Relaxed point defects in ZnInAlO4 (Cmcm)

Each is one defect in a periodic cell, named by the atoms that it adds and removes. Nearby atoms may have rearranged, and its site needn't be the most stable one. Unless it was free, the lattice is the bulk crystal's, which may come from another functional.

Sb in place of one Zn atom (Al12In12O48SbZn11, charge +3), loosely relaxed in HSE06:
84
Lattice="8.6564 -4.3984 0 0 8.7968 6.3475 0 -8.7968 6.3475" pbc="T T T"
O 4.494 -4.268 1.584
O 7.477 -3.585 1.584
Al 5.716 -3.012 1.583
Zn 2.847 -1.425 1.585
O 1.522 0.192 1.585
O 0.007 -2.123 3.019
O 5.88 -2.039 3.024
O 2.904 2.272 3.055
In 2.874 -4.371 3.167
In 0.083 -0.07 3.22
In 5.644 0.05 3.247
O 5.79 -6.705 3.304
O 2.944 -2.263 3.306
O 0.112 2.195 3.346
Zn 2.899 -7.355 4.708
Al 5.797 -5.712 4.732
Al 0.023 -5.644 4.668
O 1.385 -4.501 4.746
O 4.446 -4.517 4.718
O 7.166 -4.522 4.707
Zn 5.792 -2.947 4.749
O 7.294 -0.125 4.746
O 7.295 -8.924 4.772
Zn 8.632 -7.34 4.758
Al 2.876 -1.352 4.797
O 1.529 -0.143 4.787
O 4.217 -0.149 4.821
Zn 2.897 1.443 4.806
Zn 8.632 1.457 4.754
Al 5.797 3.085 4.789
O 1.385 4.296 4.77
O 4.446 4.279 4.797
Al 0.022 3.153 4.851
O 5.795 -6.668 6.2
O 0.112 -6.601 6.173
O 2.828 -2.347 6.235
O 0.019 2.092 6.207
O 5.791 2.094 6.219
O 2.944 6.534 6.211
In 5.644 -8.747 6.27
In 2.95 -4.437 6.301
In 2.875 4.425 6.349
In 8.635 -4.42 6.363
In 5.786 -0.027 6.363
O 5.879 -10.837 6.49
O 2.905 -6.526 6.459
O 8.639 -6.55 6.499
O 5.752 -2.129 6.478
O 2.929 2.315 6.518
O 0.009 6.674 6.494
Sb 8.331 -10.433 7.933
O 7.268 -8.797 7.932
O 4.252 -8.656 7.932
Al 2.922 -7.455 7.931
Al 8.65 -7.501 7.93
Zn 5.776 -5.833 7.935
O 1.105 -4.567 7.932
O 4.377 -4.281 7.931
O 7.112 -4.272 7.932
Al 5.752 -3.085 7.931
Zn 2.909 -1.445 7.933
O 1.502 0.107 7.932
O 4.235 0.148 7.932
O 7.312 0.094 7.932
Al 2.83 1.296 7.931
Al 8.644 1.296 7.93
Zn 5.315 2.725 7.936
Zn 0.012 2.933 7.934
O 1.377 4.541 7.931
O 2.93 2.316 9.344
O 8.638 -6.549 9.362
O 5.751 -2.129 9.386
In 8.635 -4.421 9.501
In 5.787 -0.028 9.501
In 2.948 -4.437 9.561
O 2.828 -2.347 9.63
O 5.796 -6.668 9.669
O 0.02 2.092 9.66
O 4.218 -0.149 11.043
Zn 5.791 -2.949 11.113
Al 2.876 -1.352 11.068
O 1.53 -0.143 11.077
O 7.167 -4.522 11.158
In 0.084 -0.069 12.645

Sb in place of one Zn atom (Al12In12O48SbZn11, charge +2, atomic moments summing to 0.8 μB), loosely relaxed in HSE06:
84
Lattice="8.6564 -4.3984 0 0 8.7968 6.3475 0 -8.7968 6.3475" pbc="T T T"
O 4.44 -4.26 1.584
O 7.186 -4.218 1.585
Al 5.765 -3.085 1.584
Zn 2.837 -1.452 1.585
O 1.498 0.163 1.585
O 0.041 -2.161 3.029
O 5.917 -2.067 3.002
O 2.886 2.284 3.035
In 2.899 -4.395 3.162
In 0.013 -0.088 3.187
In 5.651 0.036 3.226
O 5.811 -6.685 3.309
O 2.955 -2.278 3.313
O 0.112 2.132 3.372
Zn 2.858 -7.359 4.741
Al 0.017 -5.66 4.676
Al 5.789 -5.709 4.748
O 4.443 -4.513 4.735
O 7.154 -4.521 4.74
Zn 5.795 -2.94 4.748
O 7.291 -0.133 4.731
Zn 8.645 1.445 4.745
O 7.292 -8.929 4.786
Zn 8.645 -7.352 4.77
O 1.379 -4.512 4.755
Al 2.866 -1.345 4.785
O 1.514 -0.148 4.757
O 4.216 -0.146 4.802
Zn 2.857 1.438 4.774
Al 0.016 3.136 4.84
Al 5.789 3.088 4.77
O 1.378 4.284 4.761
O 4.443 4.284 4.782
O 0.113 -6.666 6.143
O 5.77 -6.671 6.206
O 2.828 -2.327 6.232
O 8.654 -2.289 6.217
O 5.809 2.112 6.21
O 2.957 6.519 6.204
In 5.651 -8.76 6.29
In 2.942 -4.422 6.307
In 0.013 8.708 6.33
In 8.653 -4.388 6.356
In 5.776 0.001 6.36
In 2.898 4.402 6.355
O 5.92 -10.864 6.515
O 2.888 -6.513 6.479
O 8.65 -6.498 6.48
O 5.749 -2.111 6.477
O 2.894 2.295 6.484
O 0.043 6.635 6.486
Sb 8.37 -10.283 7.931
O 4.229 -8.668 7.932
O 7.253 -8.609 7.932
Al 2.885 -7.472 7.931
Al 8.648 -7.407 7.932
Zn 5.77 -5.825 7.934
O 1.142 -4.447 7.931
O 4.381 -4.26 7.932
O 7.114 -4.261 7.932
Al 5.759 -3.07 7.932
Zn 2.911 -1.426 7.933
O 1.525 0.136 7.932
O 4.246 0.137 7.932
O 7.306 0.107 7.932
Al 2.884 1.325 7.931
Zn 0.021 2.946 7.932
Zn 5.751 2.937 7.933
O 1.383 4.516 7.932
Al 0.01 5.675 7.932
O 8.649 -6.498 9.383
O 5.749 -2.111 9.387
O 2.894 2.295 9.378
In 8.654 -4.388 9.508
In 5.776 0.001 9.505
In 2.942 -4.422 9.556
O 2.828 -2.328 9.634
O 8.655 -2.289 9.647
O 5.77 -6.672 9.661
O 7.154 -4.521 11.124
Zn 5.796 -2.94 11.116
Al 2.867 -1.345 11.08
O 1.515 -0.148 11.108
O 4.217 -0.146 11.062

Sb in place of one Zn atom (Al12In12O48SbZn11, charge +1), loosely relaxed in HSE06:
84
Lattice="8.6564 -4.3984 0 0 8.7968 6.3475 0 -8.7968 6.3475" pbc="T T T"
O 4.431 -4.254 1.579
O 7.159 -4.249 1.579
Al 5.77 -3.078 1.579
Zn 2.856 -1.443 1.582
O 1.509 0.163 1.58
O 0.025 -2.128 3.027
O 5.872 -2.076 3.011
O 2.913 2.295 3.021
In 2.9 -4.384 3.16
In 0.012 -0.047 3.195
In 5.692 0.039 3.205
O 5.788 -6.677 3.309
O 2.939 -2.27 3.31
O 0.173 2.068 3.486
Al 0.025 -5.681 4.65
Zn 2.828 -7.35 4.749
Al 5.773 -5.7 4.748
O 1.372 -4.5 4.736
O 4.427 -4.505 4.742
Zn 5.79 -2.933 4.749
O 7.303 -0.133 4.741
Zn 8.649 1.454 4.738
O 7.303 -8.93 4.767
Zn 8.646 -7.342 4.762
O 7.135 -4.519 4.751
Al 2.883 -1.337 4.78
O 1.528 -0.158 4.775
O 4.226 -0.131 4.782
Zn 2.824 1.446 4.752
Al 5.773 3.096 4.766
O 1.373 4.296 4.773
O 4.427 4.292 4.766
Al 0.025 3.115 4.862
O 0.169 -6.726 6.029
O 5.767 -6.663 6.196
O 2.857 -2.315 6.225
O 5.787 2.121 6.206
O 2.941 6.527 6.202
In 5.691 -8.757 6.303
In 2.907 -4.41 6.323
O 8.639 -2.279 6.262
In 5.772 0.012 6.348
In 2.899 4.413 6.348
In 8.648 -4.377 6.35
O 5.878 -10.873 6.494
O 2.912 -6.502 6.481
O 0.01 -2.087 6.471
O 5.753 -2.1 6.477
O 2.879 2.3 6.474
O 0.026 6.667 6.473
Sb 8.39 -10.349 7.933
O 4.231 -8.667 7.928
O 7.233 -8.539 7.925
Al 2.891 -7.47 7.925
Al 8.638 -7.402 7.925
Zn 5.764 -5.836 7.931
O 1.182 -4.394 7.924
O 4.387 -4.256 7.927
O 7.107 -4.268 7.928
Al 5.759 -3.068 7.926
Zn 2.897 -1.425 7.93
O 1.529 0.135 7.926
O 4.241 0.147 7.927
O 7.297 0.15 7.928
Al 2.877 1.333 7.925
Zn 5.779 2.95 7.931
Zn 0.006 2.992 7.931
O 1.375 4.549 7.928
Al 0.007 5.716 7.924
O 0.01 -2.086 9.379
O 5.753 -2.1 9.375
O 2.879 2.3 9.375
In 2.907 -4.41 9.531
In 8.651 -4.379 9.504
In 5.771 0.011 9.506
O 2.858 -2.316 9.634
O 8.64 -2.281 9.599
O 5.768 -6.665 9.665
O 7.136 -4.519 11.105
Zn 5.795 -2.933 11.103
Al 2.884 -1.338 11.079
O 1.529 -0.158 11.08
O 4.226 -0.131 11.073
In 0.015 -0.049 12.66

Ti in place of one Al atom (Al11In12O48TiZn12, charge +1), loosely relaxed in r2SCAN:
84
Lattice="8.6564 -4.3984 0 0 8.7968 6.3475 0 -8.7968 6.3475" pbc="T T T"
In 8.651 -4.396 0.002
O 4.412 -4.271 1.587
O 7.128 -4.26 1.587
Al 5.762 -3.083 1.587
Zn 2.857 -1.453 1.586
O 1.519 0.139 1.587
O 8.655 -6.5 3.025
O 5.773 -2.117 3.038
O 2.901 2.276 3.04
In 2.889 -4.396 3.166
In 8.651 -4.396 3.171
In 5.706 -0.012 3.199
O 5.778 -6.68 3.311
O 2.883 -2.276 3.317
O 0.005 2.121 3.32
Zn 8.654 -7.367 4.704
O 4.43 -4.531 4.749
O 7.294 -0.114 4.743
O 1.361 4.285 4.745
Al 8.655 -10.092 4.767
O 7.294 -8.912 4.778
Zn 2.879 -7.35 4.754
Al 5.785 -5.719 4.761
O 1.36 -4.513 4.775
O 7.141 -4.527 4.773
Zn 5.778 -2.952 4.758
Al 2.869 -1.32 4.772
O 1.515 -0.127 4.77
O 4.225 -0.134 4.785
Zn 2.879 1.448 4.767
Zn 8.653 1.429 4.819
Al -0.001 3.104 4.753
Al 5.785 3.078 4.761
O 4.43 4.265 4.772
O 0.005 -6.676 6.201
O 5.8 -6.688 6.214
O 2.851 -2.295 6.221
O 8.648 -2.235 6.212
O 5.779 2.116 6.209
O 2.883 6.521 6.204
In 5.707 -8.809 6.322
In 2.941 -4.412 6.323
In 0.005 0.073 6.338
O 0 -2.098 6.442
In 5.773 0.002 6.353
In 2.889 4.402 6.354
O 5.775 -10.914 6.484
O 2.903 -6.521 6.481
O 5.765 -2.12 6.483
O 2.871 2.284 6.485
O 0.002 6.695 6.497
Zn 8.644 -10.324 7.935
O 4.233 -8.672 7.934
O 7.254 -8.715 7.935
Al 2.88 -7.482 7.935
Zn 5.753 -5.851 7.935
O 1.399 -4.331 7.934
O 4.429 -4.273 7.934
O 7.146 -4.277 7.934
Ti 0.003 -3.097 7.936
Al 5.787 -3.082 7.934
Zn 2.94 -1.442 7.934
O 1.519 0.12 7.935
O 4.239 0.135 7.934
O 7.296 0.14 7.934
Al 2.88 1.319 7.934
Al 8.652 1.324 7.935
Zn 0.008 2.986 7.935
Zn 5.77 2.951 7.934
O 1.359 4.548 7.934
O 8.655 -6.497 9.429
O 5.763 -2.12 9.385
O 2.869 2.284 9.383
In 2.941 -4.412 9.546
In 5.773 0.002 9.516
In 0.004 0.072 9.531
O 2.851 -2.294 9.646
O 5.801 -6.688 9.654
O 8.648 -2.237 9.656
O 7.141 -4.527 11.095
Zn 5.778 -2.952 11.11
Al 2.869 -1.32 11.096
O 1.515 -0.128 11.098
O 4.225 -0.134 11.083

Ti in place of one Al atom (Al11In12O48TiZn12, charge +1), relaxed in HSE06:
84
Lattice="8.6564 -4.3984 0 0 8.7968 6.3475 0 -8.7968 6.3475" pbc="T T T"
In 8.651 -4.397 0
O 4.409 -4.265 1.587
O 7.131 -4.253 1.587
Al 5.762 -3.079 1.586
Zn 2.856 -1.452 1.587
O 1.515 0.143 1.586
O 0 -2.097 3.023
O 5.774 -2.111 3.035
O 2.899 2.282 3.036
In 2.889 -4.396 3.168
In 8.651 -4.397 3.173
In 5.708 -0.012 3.198
O 5.778 -6.686 3.316
O 2.882 -2.283 3.321
O 0.005 2.114 3.322
Zn 8.654 -7.374 4.703
O 7.292 -0.121 4.744
O 1.364 4.277 4.746
O 7.291 -8.918 4.778
Zn 2.877 -7.354 4.753
Al -0.001 -5.698 4.768
Al 5.785 -5.723 4.763
O 1.363 -4.52 4.775
O 4.428 -4.536 4.752
O 7.143 -4.533 4.775
Zn 5.779 -2.954 4.758
Al 2.87 -1.325 4.774
O 1.512 -0.135 4.773
O 4.228 -0.138 4.784
Zn 2.878 1.443 4.766
Zn 8.654 1.422 4.817
Al 0 3.098 4.754
Al 5.785 3.074 4.76
O 4.428 4.261 4.769
O 0.004 -6.683 6.2
O 5.797 -6.693 6.215
O 2.853 -2.299 6.222
O 8.649 -2.243 6.212
O 5.779 2.111 6.207
O 2.882 6.513 6.201
In 5.707 -8.808 6.323
In 2.939 -4.411 6.324
In 0.005 0.069 6.34
In 5.775 0.003 6.352
In 2.889 4.401 6.353
O 5.775 -10.907 6.486
O 2.9 -6.514 6.483
O 8.655 -6.502 6.455
O 5.765 -2.112 6.486
O 2.872 2.291 6.486
O 0.003 6.7 6.496
Zn 8.642 -10.32 7.935
O 4.234 -8.669 7.934
O 7.258 -8.701 7.934
Al 2.879 -7.479 7.933
Zn 5.742 -5.841 7.936
O 1.396 -4.315 7.934
O 4.424 -4.262 7.934
O 7.148 -4.272 7.934
Ti 0.003 -3.099 7.934
Al 5.789 -3.076 7.934
Zn 2.944 -1.433 7.935
O 1.515 0.129 7.934
O 4.243 0.142 7.934
O 7.295 0.147 7.934
Al 2.879 1.324 7.933
Al 8.654 1.328 7.933
Zn 0.011 2.991 7.935
Zn 5.77 2.956 7.935
O 1.364 4.553 7.934
O 8.654 -6.502 9.412
O 5.763 -2.112 9.382
O 2.871 2.291 9.38
In 2.939 -4.411 9.545
In 5.775 0.003 9.517
In 0.004 0.068 9.528
O 2.853 -2.299 9.647
O 5.797 -6.694 9.656
O 8.649 -2.244 9.659
O 7.143 -4.533 11.094
Zn 5.779 -2.954 11.109
Al 2.87 -1.325 11.095
O 1.512 -0.135 11.096
O 4.227 -0.139 11.084

Ti in place of one Al atom (Al11In12O48TiZn12, atomic moments summing to 0.9 μB), relaxed in HSE06:
84
Lattice="8.6564 -4.3984 0 0 8.7968 6.3475 0 -8.7968 6.3475" pbc="T T T"
O 4.407 -4.276 1.586
O 7.121 -4.263 1.586
Al 5.762 -3.083 1.586
Zn 2.862 -1.451 1.587
O 1.514 0.135 1.586
O 8.649 -6.485 3.004
O 5.74 -2.13 3.04
O 2.91 2.272 3.037
In 2.892 -4.403 3.174
In 8.65 -4.386 3.171
In 5.751 -0.019 3.168
O 5.774 -6.687 3.318
O 2.865 -2.291 3.318
O 8.655 -2.287 3.318
Zn 0 -2.98 4.675
O 1.538 -0.11 4.748
Al 8.655 -10.111 4.77
O 7.294 -8.932 4.758
Zn 2.9 -7.35 4.757
Al 5.782 -5.719 4.766
O 1.361 -4.534 4.756
O 4.409 -4.545 4.765
O 7.118 -4.509 4.753
Zn 5.756 -2.954 4.765
Al 2.874 -1.32 4.764
Al 8.655 -1.314 4.752
O 4.247 -0.146 4.768
O 7.294 -0.135 4.763
Zn 2.9 1.446 4.761
Al 5.782 3.079 4.756
O 1.361 4.262 4.765
O 4.409 4.252 4.756
Zn 0.002 5.817 4.845
O 8.654 -11.083 6.204
O 5.787 -6.694 6.21
O 2.884 -2.292 6.211
O 8.655 -2.254 6.214
O 5.774 2.11 6.204
O 2.865 6.506 6.203
In 8.65 -13.182 6.349
O 0.007 -2.039 6.324
In 5.772 -0.003 6.347
In 0.006 0.06 6.319
In 2.892 4.394 6.347
In 5.751 -8.815 6.353
In 2.896 -4.413 6.35
O 5.741 -10.927 6.479
O 2.912 -6.525 6.483
O 5.777 -2.115 6.492
O 2.882 2.282 6.49
O 8.651 2.312 6.515
Zn 8.65 -10.229 7.935
O 7.237 -8.763 7.934
O 4.22 -8.678 7.934
Al 2.873 -7.483 7.933
Ti 8.653 -7.338 7.934
Zn 5.735 -5.856 7.935
O 1.415 -4.362 7.934
O 4.435 -4.268 7.933
O 7.153 -4.279 7.934
Al 5.793 -3.09 7.933
Zn 2.937 -1.452 7.935
O 1.521 0.12 7.934
O 4.246 0.134 7.934
O 7.297 0.143 7.934
Al 2.88 1.312 7.933
Zn 5.778 2.948 7.935
Zn 0.005 2.979 7.935
O 1.36 4.542 7.934
Al 0 5.723 7.933
O 5.775 -2.115 9.374
O 2.88 2.282 9.377
In 2.896 -4.413 9.517
O 0.006 -2.039 9.543
In 5.772 -0.002 9.521
In 0.007 0.059 9.549
O 5.787 -6.694 9.659
O 2.884 -2.292 9.658
O 8.655 -2.255 9.657
O 7.119 -4.509 11.115
Zn 5.756 -2.954 11.101
Al 2.874 -1.32 11.105
O 1.538 -0.11 11.12
O 4.247 -0.146 11.1

Ru in place of one Zn atom (Al12In12O48RuZn11, atomic moments summing to 3.8 μB), loosely relaxed in r2SCAN:
84
Lattice="8.6564 -4.3984 0 0 8.7968 6.3475 0 -8.7968 6.3475" pbc="T T T"
O 4.429 -4.253 1.583
O 7.146 -4.268 1.585
Al 5.797 -3.065 1.585
Zn 2.908 -1.44 1.584
O 1.512 0.129 1.585
O 8.653 -6.537 3.038
O 5.76 -2.112 3.044
O 2.885 2.281 3.045
In 2.901 -4.387 3.168
In 0.003 -0.046 3.195
In 5.766 0.01 3.174
O 5.766 -6.672 3.304
O 2.883 -2.27 3.305
O 8.653 -2.337 3.482
O 7.298 -8.916 4.736
Al 0.002 -5.684 4.665
O 1.361 -4.516 4.735
Zn 0 5.853 4.743
Zn 2.877 -7.348 4.751
Al 5.764 -5.713 4.757
O 4.416 -4.521 4.758
O 7.129 -4.54 4.766
Zn 5.783 -2.952 4.764
Zn 0 -2.943 4.773
Al 2.895 -1.314 4.759
O 1.531 -0.14 4.769
O 4.244 -0.122 4.76
O 7.297 -0.119 4.781
Zn 2.878 1.449 4.766
Al 5.764 3.084 4.76
O 1.36 4.279 4.78
O 4.416 4.277 4.759
Al 0 3.112 4.852
O 0 -6.735 6.035
O 5.768 -6.674 6.204
O 2.901 -2.277 6.205
O 5.766 2.125 6.212
O 2.884 6.526 6.211
In 5.766 -8.787 6.342
In 2.888 -4.393 6.343
O 0.004 2.108 6.257
In 2.899 4.409 6.347
In 0.003 8.751 6.322
In 0 -0.003 6.356
In 5.761 0.006 6.35
O 5.765 -10.909 6.473
O 2.888 -6.515 6.471
O 0.007 -2.116 6.487
O 5.78 -2.115 6.484
O 2.888 2.289 6.486
O 8.654 2.259 6.478
Ru 8.654 -10.458 7.932
O 4.227 -8.655 7.931
O 7.254 -8.608 7.932
Al 2.864 -7.465 7.932
Zn 5.769 -5.851 7.932
O 4.419 -4.268 7.932
O 7.126 -4.278 7.932
O 1.399 -4.212 7.932
Al -0.001 -3.093 7.932
Al 5.777 -3.084 7.932
Zn 2.881 -1.449 7.932
O 1.534 0.124 7.932
O 4.24 0.135 7.932
O 7.295 0.134 7.932
Al 2.88 1.318 7.932
Zn 0.003 2.974 7.932
Zn 5.753 2.958 7.932
O 1.368 4.535 7.932
Al 0.002 5.704 7.932
O 0.005 -2.116 9.377
O 5.779 -2.115 9.38
O 2.887 2.289 9.379
In 2.888 -4.395 9.521
In -0.001 -0.004 9.508
In 5.761 0.006 9.515
O 0.005 2.108 9.608
O 5.767 -6.673 9.66
O 2.902 -2.278 9.658
O 7.128 -4.539 11.099
Zn 5.782 -2.951 11.101
Al 2.895 -1.314 11.105
O 1.531 -0.14 11.095
O 4.244 -0.123 11.104

Ru in place of one Zn atom (Al12In12O48RuZn11, charge +2, atomic moments summing to 1.9 μB), loosely relaxed in r2SCAN:
84
Lattice="8.6564 -4.3984 0 0 8.7968 6.3475 0 -8.7968 6.3475" pbc="T T T"
O 4.477 -4.244 1.584
O 7.434 -3.665 1.586
Al 5.786 -3.015 1.584
Zn 3.24 -1.572 1.585
O 1.275 0.735 1.585
O 8.654 -6.489 3.023
O 5.657 -2.089 3.054
O 2.981 2.295 3.09
In 2.876 -4.371 3.17
In 0.019 -0.035 3.249
In 5.772 0.002 3.219
O 5.78 -6.678 3.297
O 2.845 -2.249 3.296
O 0 2.188 3.447
Al 0.007 -5.643 4.619
O 7.295 -8.901 4.711
Zn 2.914 -7.346 4.717
O 1.368 -4.494 4.721
O 4.424 -4.527 4.733
Zn 8.65 -7.324 4.753
Al 5.77 -5.725 4.756
O 7.132 -4.532 4.761
Zn 5.752 -2.952 4.77
Al 2.885 -1.318 4.774
O 1.526 -0.126 4.787
O 4.236 -0.132 4.784
O 7.296 -0.105 4.805
Zn 2.915 1.451 4.803
Zn 8.65 1.473 4.763
Al 5.771 3.071 4.761
O 1.367 4.302 4.795
O 4.424 4.268 4.784
Al 0.007 3.152 4.897
O 0 -6.608 6.068
O 5.825 -6.701 6.213
O 2.866 -2.31 6.213
O 0.038 2.081 6.249
O 5.781 2.118 6.22
O 2.845 6.547 6.222
In 5.772 -8.796 6.299
In 2.905 -4.413 6.319
In 2.876 4.425 6.345
O 2.982 -6.502 6.429
In 8.636 -4.458 6.375
In 5.764 -0.012 6.359
O 5.659 -10.887 6.461
O 0.007 -2.214 6.522
O 5.778 -2.122 6.486
O 2.944 2.304 6.524
O 0 6.708 6.493
O 7.377 -8.954 7.932
O 4.206 -8.651 7.932
Al 2.935 -7.374 7.933
Ru 0.01 -6.261 7.931
Zn 5.77 -5.845 7.931
O 1.275 -4.558 7.932
O 4.398 -4.274 7.932
O 7.112 -4.296 7.931
Al 0.002 -3.241 7.933
Al 5.768 -3.092 7.931
Zn 2.901 -1.464 7.932
Zn 8.639 -1.439 7.932
O 1.51 0.076 7.933
O 4.224 0.149 7.931
O 7.305 0.129 7.931
Al 2.81 1.286 7.933
Al 8.649 1.327 7.931
Zn 5.269 2.741 7.932
O 1.361 4.543 7.931
O 0.005 -2.213 9.343
O 2.942 2.304 9.343
O 5.776 -2.122 9.376
In 8.635 -4.457 9.488
In 2.905 -4.414 9.546
In 5.764 -0.011 9.503
O 5.827 -6.7 9.65
O 0.037 2.081 9.615
O 2.866 -2.31 9.652
O 7.132 -4.532 11.104
Zn 5.751 -2.953 11.091
Al 2.885 -1.318 11.092
O 1.526 -0.127 11.077
O 4.236 -0.132 11.08
In 0.019 -0.034 12.617

Ru in place of one Zn atom (Al12In12O48RuZn11, charge +4), loosely relaxed in r2SCAN:
84
Lattice="8.6564 -4.3984 0 0 8.7968 6.3475 0 -8.7968 6.3475" pbc="T T T"
O 4.492 -4.245 1.586
O 7.456 -3.621 1.586
Al 5.781 -3.008 1.585
Zn 3.238 -1.577 1.591
O 1.256 0.779 1.587
O 8.653 -6.521 3.016
O 5.693 -2.072 3.054
O 2.954 2.302 3.096
In 2.888 -4.376 3.165
In 0.021 -0.083 3.224
In 5.727 0.015 3.235
O 5.787 -6.683 3.298
O 2.854 -2.253 3.3
O 8.655 -2.079 3.352
Al 0.005 -5.6 4.592
O 7.286 -8.898 4.734
Zn 2.927 -7.342 4.709
Al 5.788 -5.716 4.749
O 1.375 -4.49 4.742
O 4.439 -4.523 4.725
O 7.152 -4.512 4.732
Zn 8.653 -7.32 4.754
Zn 5.741 -2.944 4.765
Al 2.87 -1.313 4.774
O 1.509 -0.111 4.757
O 4.224 -0.132 4.794
O 7.286 -0.101 4.788
Zn 2.928 1.454 4.811
Zn 8.652 1.474 4.76
Al 5.79 3.08 4.774
O 1.375 4.304 4.776
O 4.441 4.272 4.798
Al 0.005 3.194 4.929
O 5.825 -6.689 6.217
O 0.015 -6.475 6.167
O 2.836 -2.306 6.221
O 0.028 2.079 6.228
O 5.793 2.114 6.225
O 2.854 6.546 6.227
In 5.725 -8.782 6.285
In 2.955 -4.403 6.3
In 0.024 8.711 6.298
O 2.956 -6.494 6.426
In 8.64 -4.453 6.372
In 5.754 -0.015 6.373
In 2.886 4.421 6.355
O 5.696 -10.869 6.464
O 8.655 -6.613 6.516
O 5.766 -2.128 6.483
O 2.935 2.304 6.522
O 0.005 6.669 6.498
O 7.419 -8.984 7.933
O 4.203 -8.645 7.935
Al 2.942 -7.366 7.935
Ru 0.016 -6.191 7.932
Zn 5.786 -5.833 7.935
O 1.244 -4.593 7.935
O 4.395 -4.276 7.934
O 7.121 -4.29 7.934
Al 0.006 -3.216 7.933
Al 5.771 -3.094 7.933
Zn 2.903 -1.453 7.938
Zn 8.654 -1.465 7.935
O 1.5 0.082 7.935
O 4.217 0.143 7.934
O 7.306 0.091 7.934
Al 2.811 1.286 7.935
Al 8.649 1.283 7.933
Zn 5.292 2.741 7.935
O 1.366 4.514 7.934
O 8.655 -6.61 9.348
O 2.926 2.305 9.347
O 5.758 -2.127 9.382
In 8.639 -4.451 9.498
In 5.754 -0.013 9.496
In 2.958 -4.406 9.567
O 0.02 2.08 9.641
O 5.832 -6.691 9.653
O 2.838 -2.309 9.653
O 7.153 -4.512 11.138
Zn 5.741 -2.944 11.1
Al 2.87 -1.312 11.099
O 1.51 -0.111 11.112
O 4.223 -0.13 11.074

Ru in place of one Zn atom (Al12In12O48RuZn11, charge -2), loosely relaxed in r2SCAN:
84
Lattice="8.6564 -4.3984 0 0 8.7968 6.3475 0 -8.7968 6.3475" pbc="T T T"
O 7.155 -4.345 1.601
O 4.46 -4.204 1.572
Zn 2.952 -1.445 1.581
O 1.569 0.072 1.589
Al 5.895 -3.075 1.66
O 0.015 -2.088 3.048
O 5.718 -2.124 3.102
O 2.888 2.244 3.054
In 2.934 -4.385 3.16
In 0.03 0.036 3.181
In 5.683 0.006 3.227
O 5.726 -6.646 3.298
O 2.892 -2.258 3.311
O 8.645 -2.335 3.356
O 7.328 -8.849 4.49
Al 0.012 -5.664 4.712
Al 5.752 -5.688 4.747
O 1.408 -4.499 4.686
Al 8.636 -1.331 4.724
Zn 8.622 1.432 4.726
Zn 2.8 -7.37 4.796
Zn 8.654 -7.349 4.789
O 4.405 -4.505 4.776
O 7.112 -4.527 4.774
Zn 5.786 -2.951 4.818
Al 2.871 -1.329 4.778
O 1.534 -0.143 4.806
O 4.213 -0.13 4.813
O 7.284 -0.127 4.793
Zn 2.82 1.449 4.787
Al 5.733 3.113 4.782
O 1.347 4.266 4.765
O 4.403 4.317 4.772
O 0.267 -6.924 5.887
O 5.78 -6.624 6.201
O 2.89 -2.3 6.219
O 8.653 -2.264 6.209
O 5.746 2.128 6.217
O 3.002 6.52 6.201
In 5.907 -8.716 6.312
In 2.823 -4.423 6.344
In 2.891 4.416 6.339
In 8.625 -4.374 6.358
In 5.776 0.006 6.354
In 0.039 8.709 6.365
O 6.095 -10.928 6.54
O 2.95 -6.52 6.5
O 0.021 -2.079 6.501
O 5.765 -2.116 6.54
O 2.882 2.299 6.509
O 0.036 6.628 6.474
Ru 8.093 -9.971 7.212
O 4.261 -8.663 7.9
Al 2.87 -7.493 7.934
O 1.276 -4.314 7.894
O 4.38 -4.291 7.938
Zn 2.842 -1.453 7.932
Zn 8.637 -1.404 7.894
O 1.526 0.139 7.932
O 4.219 0.129 7.924
O 7.298 0.168 7.892
Zn 5.774 2.963 7.931
O 1.381 4.554 7.929
Al 8.655 -7.458 7.955
Zn 5.773 -5.889 7.964
O 7.104 -4.28 7.962
Al 5.735 -3.113 7.971
Al 2.869 1.324 7.952
Al 0.012 5.724 7.962
O 7.157 -8.337 8.207
O 0.078 -2.061 9.396
O 5.747 -2.137 9.409
O 2.89 2.272 9.408
In 2.822 -4.444 9.493
In 5.728 0.013 9.483
O 2.916 -2.319 9.635
In 0.008 0.048 9.55
O 0.001 2.157 9.581
O 5.677 -6.646 9.709
O 7.124 -4.56 11.114
Zn 5.847 -2.942 11.138
Al 2.953 -1.342 11.079
O 1.584 -0.208 11.063
O 4.287 -0.141 11.133
